Relaxed structures from a DFT study of Al substituting for Ru at the coincidence interface of RuAl(110) with Si-terminated 3C-SiC(111)

They can include metastable forms and reference structures, such as a clean host or a free molecule. Learned potentials proposed many of the starting structures, and made any amorphous part.

A periodic cell (Al79C80Ru77Si80), relaxed in r2SCAN with the first 66 atoms held:
316
Lattice="-8.9482 8.4365 0 -5.9655 -12.6547 0 -0.5415 -0.1772 22.9711" pbc="T T T"
Si -8.289 -10.577 20.204
Si -5.266 -9.76 20.234
Si -10.53 -8.459 20.198
Si -4.512 -6.818 20.2
Si -12.781 -6.377 20.186
Si -9.772 -5.571 20.23
Si -6.78 -4.674 20.187
Si -14.988 -4.277 20.176
Si -3.815 -3.89 20.176
Si -11.979 -3.455 20.225
Si -9.026 -2.583 20.207
Si -6.049 -1.75 20.206
Si -3.044 -0.958 20.249
Si -11.249 -0.465 20.199
Si -8.294 0.38 20.213
Si -5.274 1.254 20.211
Si -10.504 2.497 20.154
Si -7.533 3.328 20.23
Si -9.776 5.386 20.202
Si -7.515 -7.658 20.253
C -7.003 -9.369 20.807
C -9.242 -7.257 20.842
C -3.278 -5.556 20.793
C -11.516 -5.171 20.834
C -8.513 -4.281 20.769
C -5.529 -3.414 20.829
C -2.553 -2.675 20.818
C -10.742 -2.168 20.755
C -12.961 -0.067 20.777
C -10.011 0.809 20.804
C -7.011 1.589 20.839
C -9.258 3.713 20.79
C -6.299 4.602 20.774
C -8.579 6.693 20.828
C -6.235 -6.356 20.936
C -13.73 -3.068 20.883
C -7.768 -1.312 20.882
C -4.812 -0.457 20.858
C -1.851 0.372 20.894
C -4.04 2.533 20.858
Ru -6.372 -0.106 22.499
Ru -6.388 -4.475 22.636
Ru -15.377 -4.432 22.608
Ru -3.488 -0.151 22.619
Ru -9.481 -8.559 22.699
Ru -6.478 -8.618 22.744
Ru -3.326 -4.41 22.695
Ru -9.369 -4.341 22.678
Ru -9.439 -0.077 22.74
Al -11.008 1.851 22.734
Al -10.937 -6.439 22.801
Ru -12.351 -4.352 22.76
Al -4.968 -2.362 22.795
Al -2.024 -2.256 22.817
Al -10.909 -2.214 22.808
Al -7.884 -2.237 22.832
Al -7.847 1.945 22.787
Ru -6.439 4.141 22.818
Al -7.944 6.161 22.79
Al -7.885 -10.7 22.891
Al -7.975 -6.51 22.857
Al -4.991 -6.472 22.894
Al -13.923 -2.303 22.874
Ru -12.575 -0.149 22.872
Al -4.851 2.02 22.853
Ru -9.382 3.953 22.886
Al -7.363 -4.183 1.833
Al -4.383 -4.199 1.836
Ru -5.875 -2.083 1.836
Ru -8.895 2.177 1.825
Ru -8.882 6.327 1.835
Ru -5.9 -10.545 1.913
Al -10.31 -8.41 1.902
Al -7.412 -8.408 1.86
Ru -11.855 -6.303 1.897
Ru -8.891 -6.269 1.892
Ru -5.911 -6.3 1.934
Al -13.353 -4.201 1.902
Al -10.393 -4.172 1.911
Ru -11.864 -2.061 1.885
Ru -8.862 -2.09 1.861
Ru -2.927 -2.056 1.866
Al -10.322 0.018 1.904
Al -7.368 0.026 1.861
Al -4.414 0.021 1.856
Al -1.394 0.006 1.891
Ru -11.858 2.109 1.902
Ru -5.873 2.128 1.858
Ru -2.891 2.098 1.911
Al -4.457 -8.419 1.966
Al -10.446 4.259 1.951
Al -7.362 4.25 1.969
Ru -8.855 -8.423 3.99
Ru -5.882 -8.425 3.98
Al -10.357 -6.309 4.019
Al -7.389 -6.306 4.031
Al -4.389 -6.306 4.038
Ru -14.84 -4.203 3.995
Ru -11.858 -4.199 3.994
Ru -8.86 -4.192 3.975
Ru -5.879 -4.19 3.963
Ru -2.93 -4.193 4.001
Al -13.335 -2.09 4.028
Al -10.365 -2.08 3.993
Al -7.369 -2.078 3.982
Al -4.388 -2.074 3.999
Al -1.417 -2.086 3.998
Ru -11.844 0.033 4.011
Ru -8.865 0.038 3.976
Ru -5.882 0.027 3.964
Ru -2.898 0.027 4.001
Al -10.358 2.139 4.012
Al -7.4 2.133 3.989
Al -4.388 2.129 4.03
Ru -8.89 4.241 4
Ru -5.896 4.233 3.956
Al -7.399 6.346 3.997
Al -7.374 -10.533 4.06
Al -10.439 -8.414 5.967
Al -7.278 -8.425 5.995
Al -4.39 -8.403 6.105
Ru -11.87 -6.301 6.101
Ru -5.878 -6.305 6.148
Al -13.35 -4.194 6.093
Al -10.347 -4.207 6.059
Al -7.373 -4.207 6.06
Al -4.38 -4.196 6.107
Ru -11.839 -2.071 6.141
Ru -8.879 -2.085 6.086
Ru -5.87 -2.095 6.096
Ru -2.88 -2.085 6.143
Al -10.358 0.036 6.102
Al -7.383 0.026 6.072
Al -4.383 0.027 6.083
Al -1.406 0.034 6.119
Ru -5.902 2.129 6.106
Ru -8.882 2.151 6.144
Al -10.364 4.246 6.116
Al -7.379 4.24 6.071
Ru -8.876 6.342 6.144
Ru -5.856 -10.521 6.159
Ru -8.855 -6.392 6.19
Ru -11.837 2.15 6.151
Ru -2.896 2.202 6.252
Al -8.847 -8.46 8.115
Ru -8.866 -4.209 8.145
Al -7.406 -2.095 8.13
Al -7.246 -10.649 8.237
Ru -5.95 -8.376 8.247
Al -10.403 -6.221 8.179
Ru -14.8 -4.273 8.241
Ru -11.832 -4.167 8.166
Ru -5.881 -4.197 8.19
Al -4.351 -2.117 8.238
Al -10.362 -2.045 8.234
Ru -5.881 -0.042 8.16
Ru -11.869 0.091 8.243
Ru -8.872 0.051 8.198
Al -4.518 2.01 8.196
Al -7.362 2.129 8.24
Ru -8.829 4.267 8.24
Ru -5.816 4.253 8.165
Al -4.401 -6.286 8.291
Al -7.313 -6.227 8.282
Ru -2.87 -4.186 8.27
Al -13.303 -2.066 8.277
Al -1.395 -2.1 8.336
Ru -2.903 -0.03 8.251
Al -10.343 2.153 8.318
Al -7.34 6.352 8.284
Al -10.437 -8.465 10.221
Al -7.475 -4.183 10.175
Al -4.47 -4.191 10.157
Al -13.207 -4.137 10.194
Al -10.287 -4.112 10.183
Al -7.295 0.038 10.198
Al -10.379 0.079 10.233
Ru -2.862 2.195 10.202
Al -10.242 4.214 10.227
Al -7.327 4.27 10.204
Al -7.278 -8.515 10.312
Al -4.4 -8.443 10.276
Ru -8.957 -6.383 10.345
Ru -8.819 -2.06 10.3
Ru -5.95 -2.09 10.254
Al -4.418 -0.041 10.276
Al -1.447 0.038 10.25
Ru -5.828 -10.565 10.367
Ru -11.764 -6.311 10.375
Ru -5.805 2.095 10.367
Ru -11.778 -2.059 10.455
Ru -8.777 2.084 10.533
Ru -11.951 2.206 10.629
Ru -6.033 -6.261 10.768
Ru -2.876 -2.273 10.843
Ru -8.787 6.521 10.776
Si -10.41 2.404 12.528
Si -8.359 -10.516 12.556
Si -5.385 -9.762 12.588
Si -4.521 -6.82 12.599
Si -12.755 -6.391 12.567
Si -9.769 -5.543 12.564
Si -15.024 -4.184 12.618
Si -3.862 -3.777 12.647
Si -12.013 -3.298 12.616
Si -9.06 -2.548 12.621
Si -6.084 -1.654 12.575
Si -11.331 -0.582 12.635
Si -5.385 1.326 12.635
Si -7.621 3.247 12.624
Si -10.613 -8.495 12.719
Si -7.626 -7.561 12.671
Si -6.792 -4.631 12.668
Si -3.138 -0.778 12.704
Si -8.352 0.478 12.659
Si -9.819 5.435 12.662
C -3.292 -5.506 13.132
C -6.302 -6.35 13.206
C -11.525 -5.067 13.19
C -2.598 -2.519 13.211
C -8.545 6.728 13.173
C -7.101 -9.271 13.272
C -9.347 -7.214 13.318
C -8.541 -4.257 13.263
C -5.567 -3.369 13.285
C -13.767 -2.983 13.308
C -7.81 -1.256 13.264
C -4.858 -0.388 13.292
C -13.057 -0.07 13.268
C -1.849 0.441 13.262
C -10.094 0.741 13.31
C -9.332 3.759 13.297
C -6.383 4.579 13.287
C -10.746 -2.174 13.404
C -7.086 1.646 13.399
C -4.093 2.507 13.354
Si -3.309 -5.538 15.104
Si -11.529 -5.095 15.124
Si -8.552 6.708 15.133
Si -7.078 -9.296 15.163
Si -9.309 -7.21 15.198
Si -6.297 -6.37 15.156
Si -8.547 -4.254 15.159
Si -5.57 -3.394 15.164
Si -13.774 -2.985 15.175
Si -2.606 -2.547 15.159
Si -10.773 -2.157 15.229
Si -7.809 -1.28 15.164
Si -4.84 -0.419 15.177
Si -13.036 -0.056 15.157
Si -1.845 0.416 15.161
Si -10.056 0.777 15.179
Si -7.068 1.656 15.229
Si -4.079 2.505 15.212
Si -9.314 3.753 15.169
Si -6.34 4.593 15.172
C -5.046 -5.106 15.736
C -11.053 4.186 15.749
C -6.561 -10.992 15.791
C -8.792 -8.889 15.834
C -5.811 -8.055 15.79
C -11.051 -6.785 15.782
C -8.033 -5.951 15.781
C -13.274 -4.693 15.759
C -10.277 -3.862 15.814
C -7.298 -2.987 15.785
C -4.323 -2.128 15.781
C -12.522 -1.737 15.812
C -1.341 -1.3 15.753
C -9.528 -0.891 15.83
C -6.558 -0.037 15.835
C -3.569 0.807 15.822
C -11.791 1.219 15.767
C -8.818 2.064 15.806
C -5.817 2.92 15.83
C -8.071 5.021 15.782
Si -6.553 -10.997 17.681
Si -8.784 -8.888 17.714
Si -5.798 -8.066 17.696
Si -11.038 -6.792 17.679
Si -8.03 -5.957 17.689
Si -5.048 -5.116 17.651
Si -13.265 -4.69 17.665
Si -10.275 -3.855 17.703
Si -7.293 -2.993 17.678
Si -4.316 -2.149 17.683
Si -12.511 -1.736 17.695
Si -1.336 -1.317 17.676
Si -9.526 -0.886 17.696
Si -6.551 -0.035 17.71
Si -3.565 0.804 17.706
Si -11.776 1.211 17.665
Si -8.793 2.059 17.686
Si -5.805 2.923 17.7
Si -11.04 4.171 17.659
Si -8.055 5.007 17.681
C -8.281 -10.594 18.324
C -5.291 -9.767 18.32
C -10.521 -8.471 18.305
C -7.516 -7.632 18.34
C -4.555 -6.797 18.3
C -12.782 -6.377 18.294
C -9.772 -5.551 18.321
C -6.774 -4.695 18.287
C -15.01 -4.263 18.288
C -3.82 -3.847 18.276
C -12.02 -3.442 18.311
C -9.013 -2.583 18.313
C -6.043 -1.732 18.319
C -3.068 -0.898 18.335
C -11.26 -0.47 18.291
C -8.282 0.371 18.324
C -5.291 1.231 18.328
C -10.531 2.477 18.272
C -7.54 3.312 18.315
C -9.788 5.426 18.289

A periodic cell (Al79C80Ru77Si80), relaxed in r2SCAN with the first 66 atoms held:
316
Lattice="-8.9482 8.4365 0 -5.9655 -12.6547 0 -0.5415 -0.1772 22.9711" pbc="T T T"
Si -8.289 -10.577 20.204
Si -5.266 -9.76 20.234
Si -10.53 -8.459 20.198
Si -4.512 -6.818 20.2
Si -12.781 -6.377 20.186
Si -9.772 -5.571 20.23
Si -6.78 -4.674 20.187
Si -14.988 -4.277 20.176
Si -3.815 -3.89 20.176
Si -11.979 -3.455 20.225
Si -9.026 -2.583 20.207
Si -6.049 -1.75 20.206
Si -3.044 -0.958 20.249
Si -11.249 -0.465 20.199
Si -8.294 0.38 20.213
Si -5.274 1.254 20.211
Si -10.504 2.497 20.154
Si -7.533 3.328 20.23
Si -9.776 5.386 20.202
Si -7.515 -7.658 20.253
C -7.003 -9.369 20.807
C -9.242 -7.257 20.842
C -3.278 -5.556 20.793
C -11.516 -5.171 20.834
C -8.513 -4.281 20.769
C -5.529 -3.414 20.829
C -2.553 -2.675 20.818
C -10.742 -2.168 20.755
C -12.961 -0.067 20.777
C -10.011 0.809 20.804
C -7.011 1.589 20.839
C -9.258 3.713 20.79
C -6.299 4.602 20.774
C -8.579 6.693 20.828
C -6.235 -6.356 20.936
C -13.73 -3.068 20.883
C -7.768 -1.312 20.882
C -4.812 -0.457 20.858
C -1.851 0.372 20.894
C -4.04 2.533 20.858
Ru -6.372 -0.106 22.499
Ru -6.388 -4.475 22.636
Ru -15.377 -4.432 22.608
Ru -3.488 -0.151 22.619
Ru -9.481 -8.559 22.699
Ru -6.478 -8.618 22.744
Ru -3.326 -4.41 22.695
Ru -9.369 -4.341 22.678
Ru -9.439 -0.077 22.74
Al -11.008 1.851 22.734
Al -10.937 -6.439 22.801
Ru -12.351 -4.352 22.76
Al -4.968 -2.362 22.795
Al -2.024 -2.256 22.817
Al -10.909 -2.214 22.808
Al -7.884 -2.237 22.832
Al -7.847 1.945 22.787
Ru -6.439 4.141 22.818
Al -7.944 6.161 22.79
Al -7.885 -10.7 22.891
Al -7.975 -6.51 22.857
Al -4.991 -6.472 22.894
Al -13.923 -2.303 22.874
Ru -12.575 -0.149 22.872
Al -4.851 2.02 22.853
Ru -9.382 3.953 22.886
Al -7.368 -4.16 1.828
Al -4.388 -4.181 1.836
Ru -5.881 -2.059 1.827
Al -4.422 0.046 1.848
Ru -8.899 2.21 1.817
Ru -8.884 6.35 1.827
Ru -5.903 -10.517 1.908
Al -10.32 -8.384 1.901
Al -7.413 -8.385 1.86
Ru -11.856 -6.275 1.889
Ru -5.915 -6.277 1.93
Ru -8.894 -6.244 1.887
Al -13.357 -4.176 1.9
Al -10.404 -4.144 1.908
Ru -8.871 -2.061 1.852
Ru -11.872 -2.031 1.887
Ru -2.933 -2.036 1.853
Al -10.332 0.046 1.903
Al -1.395 0.028 1.884
Al -7.376 0.052 1.855
Ru -11.864 2.13 1.901
Ru -2.894 2.127 1.904
Ru -5.881 2.156 1.852
Al -4.473 -8.391 1.986
Al -10.453 4.283 1.954
Al -7.351 4.28 1.986
Al -7.369 -10.486 4.033
Ru -8.863 -8.367 3.983
Ru -5.921 -8.369 4.018
Al -10.374 -6.251 3.997
Al -4.404 -6.258 4.038
Al -7.392 -6.246 4.014
Ru -14.842 -4.155 3.99
Ru -11.872 -4.14 3.997
Ru -8.878 -4.136 3.964
Ru -5.891 -4.139 3.956
Ru -2.941 -4.15 4.002
Al -13.352 -2.028 4.032
Al -10.379 -2.023 3.988
Al -7.399 -2.026 3.954
Al -4.401 -2.028 3.973
Al -1.421 -2.042 3.972
Ru -11.858 0.086 4.019
Ru -8.878 0.094 3.97
Ru -5.902 0.077 3.951
Ru -2.907 0.071 3.976
Al -10.37 2.191 4.013
Al -7.41 2.19 3.986
Al -4.409 2.177 3.999
Ru -8.898 4.29 4.001
Ru -5.879 4.286 3.99
Al -7.39 6.392 3.967
Al -7.399 -4.119 6.048
Ru -5.924 -2.018 6.038
Al -10.377 -8.342 6.068
Al -7.371 -8.343 6.105
Al -4.408 -8.326 6.115
Ru -11.879 -6.221 6.088
Ru -8.875 -6.226 6.09
Ru -5.895 -6.224 6.146
Al -13.357 -4.106 6.099
Al -10.368 -4.111 6.062
Al -4.404 -4.12 6.105
Ru -11.852 -1.987 6.145
Ru -8.9 -1.998 6.085
Ru -2.9 -2.024 6.087
Al -10.369 0.116 6.103
Al -7.402 0.112 6.072
Al -4.4 0.089 6.052
Al -1.416 0.091 6.098
Ru -8.902 2.228 6.145
Ru -5.911 2.206 6.093
Ru -2.915 2.195 6.099
Al -10.389 4.324 6.127
Al -7.396 4.305 6.071
Ru -8.852 6.416 6.087
Ru -5.881 -10.449 6.156
Ru -11.857 2.225 6.17
Al -4.464 -2.012 8.035
Ru -8.885 -8.323 8.139
Al -10.368 -6.209 8.148
Ru -8.879 -4.103 8.146
Al -7.41 -1.984 8.114
Al -1.342 -1.987 8.136
Ru -5.873 0.115 8.142
Al -7.398 -10.438 8.193
Ru -5.877 -8.274 8.249
Ru -14.836 -4.125 8.228
Ru -11.841 -4.098 8.175
Ru -5.937 -4.145 8.183
Ru -2.926 0.036 8.242
Ru -8.89 0.15 8.203
Al -7.371 2.236 8.24
Al -4.442 2.233 8.165
Ru -8.875 4.351 8.242
Ru -5.929 4.363 8.159
Al -7.419 -6.231 8.251
Al -4.401 -6.178 8.31
Al -13.297 -1.969 8.271
Al -10.361 -1.959 8.259
Ru -11.865 0.193 8.266
Al -10.376 2.271 8.331
Al -7.398 6.465 8.254
Ru -2.927 -4.031 8.352
Al -10.396 -8.315 10.109
Al -7.444 -8.369 10.157
Al -7.472 -4.102 10.195
Al -4.632 -4.109 10.214
Al -13.279 -4.026 10.187
Al -10.298 -3.992 10.198
Ru -5.88 -1.959 10.19
Al -10.379 0.155 10.246
Al -7.288 0.16 10.173
Al -1.403 0.258 10.229
Al -7.365 4.377 10.21
Ru -5.85 -10.387 10.321
Al -4.392 -8.311 10.293
Ru -9.053 -6.189 10.337
Ru -8.778 -1.962 10.335
Al -2.953 -1.918 10.254
Al -4.469 0.22 10.26
Ru -2.903 2.241 10.29
Al -10.227 4.298 10.251
Ru -11.867 -6.196 10.358
Ru -5.819 2.27 10.409
Ru -11.797 -1.963 10.463
Ru -8.789 2.151 10.528
Ru -3.063 -5.904 10.823
Ru -8.959 6.56 10.754
Ru -6.105 -6.276 10.869
Si -6.056 -1.723 12.545
Si -8.338 -10.599 12.596
Si -5.364 -9.805 12.584
Si -12.74 -6.428 12.566
Si -9.76 -5.553 12.564
Si -15.034 -4.252 12.644
Si -12.003 -3.331 12.611
Si -9.047 -2.579 12.635
Si -11.323 -0.626 12.637
Si -5.361 1.285 12.646
Si -10.379 2.382 12.573
Si -7.591 3.206 12.61
Si -10.584 -8.584 12.657
Si -7.6 -7.646 12.664
Si -4.531 -6.879 12.668
Si -6.804 -4.684 12.701
Si -3.82 -3.91 12.687
Si -3.105 -0.897 12.656
Si -8.33 0.416 12.663
Si -9.83 5.387 12.705
C -6.305 -6.408 13.223
C -3.276 -5.608 13.208
C -11.516 -5.099 13.19
C -8.536 6.669 13.172
C -7.081 -9.34 13.284
C -9.331 -7.264 13.267
C -8.538 -4.282 13.289
C -5.548 -3.44 13.279
C -13.765 -3.036 13.291
C -2.605 -2.618 13.287
C -7.78 -1.309 13.263
C -4.83 -0.454 13.263
C -13.046 -0.125 13.287
C -1.844 0.357 13.281
C -10.073 0.699 13.303
C -9.297 3.72 13.322
C -6.348 4.537 13.263
C -10.737 -2.21 13.408
C -7.07 1.597 13.391
C -4.075 2.451 13.374
Si -3.292 -5.588 15.143
Si -11.523 -5.124 15.121
Si -8.55 6.673 15.149
Si -7.066 -9.34 15.17
Si -9.301 -7.247 15.169
Si -6.294 -6.406 15.17
Si -8.54 -4.28 15.172
Si -5.552 -3.434 15.167
Si -13.768 -3.023 15.169
Si -2.598 -2.607 15.181
Si -10.764 -2.19 15.233
Si -7.789 -1.318 15.165
Si -4.82 -0.466 15.16
Si -13.026 -0.094 15.173
Si -1.84 0.363 15.171
Si -10.042 0.74 15.181
Si -7.055 1.617 15.227
Si -4.068 2.467 15.221
Si -9.296 3.716 15.188
Si -6.321 4.561 15.156
C -5.036 -5.146 15.747
C -6.554 -11.034 15.794
C -8.782 -8.919 15.83
C -5.804 -8.09 15.797
C -11.037 -6.815 15.768
C -8.031 -5.984 15.776
C -13.268 -4.725 15.761
C -10.272 -3.892 15.82
C -7.283 -3.021 15.79
C -4.317 -2.166 15.796
C -12.516 -1.775 15.813
C -1.334 -1.343 15.776
C -9.513 -0.925 15.827
C -6.54 -0.073 15.828
C -3.562 0.768 15.826
C -11.776 1.172 15.785
C -8.803 2.025 15.811
C -5.808 2.89 15.826
C -11.036 4.134 15.783
C -8.052 4.989 15.782
Si -6.548 -11.02 17.683
Si -8.779 -8.905 17.711
Si -5.793 -8.086 17.701
Si -11.03 -6.811 17.672
Si -8.029 -5.978 17.687
Si -5.042 -5.137 17.659
Si -13.261 -4.709 17.667
Si -10.271 -3.875 17.706
Si -7.284 -3.012 17.682
Si -4.313 -2.169 17.687
Si -12.506 -1.759 17.697
Si -1.331 -1.339 17.684
Si -9.517 -0.907 17.696
Si -6.541 -0.056 17.707
Si -3.56 0.781 17.706
Si -11.766 1.185 17.676
Si -8.784 2.035 17.69
Si -5.799 2.905 17.698
Si -11.03 4.144 17.673
Si -8.045 4.988 17.683
C -8.278 -10.611 18.323
C -5.287 -9.786 18.321
C -10.517 -8.487 18.303
C -7.512 -7.649 18.341
C -4.549 -6.816 18.304
C -12.774 -6.394 18.293
C -9.769 -5.568 18.321
C -6.771 -4.714 18.288
C -15.005 -4.282 18.293
C -3.814 -3.866 18.282
C -12.016 -3.46 18.314
C -9.007 -2.601 18.313
C -6.038 -1.749 18.324
C -3.065 -0.916 18.341
C -11.253 -0.494 18.294
C -8.274 0.351 18.324
C -5.286 1.215 18.328
C -10.523 2.453 18.281
C -7.535 3.294 18.316
C -9.779 5.406 18.296
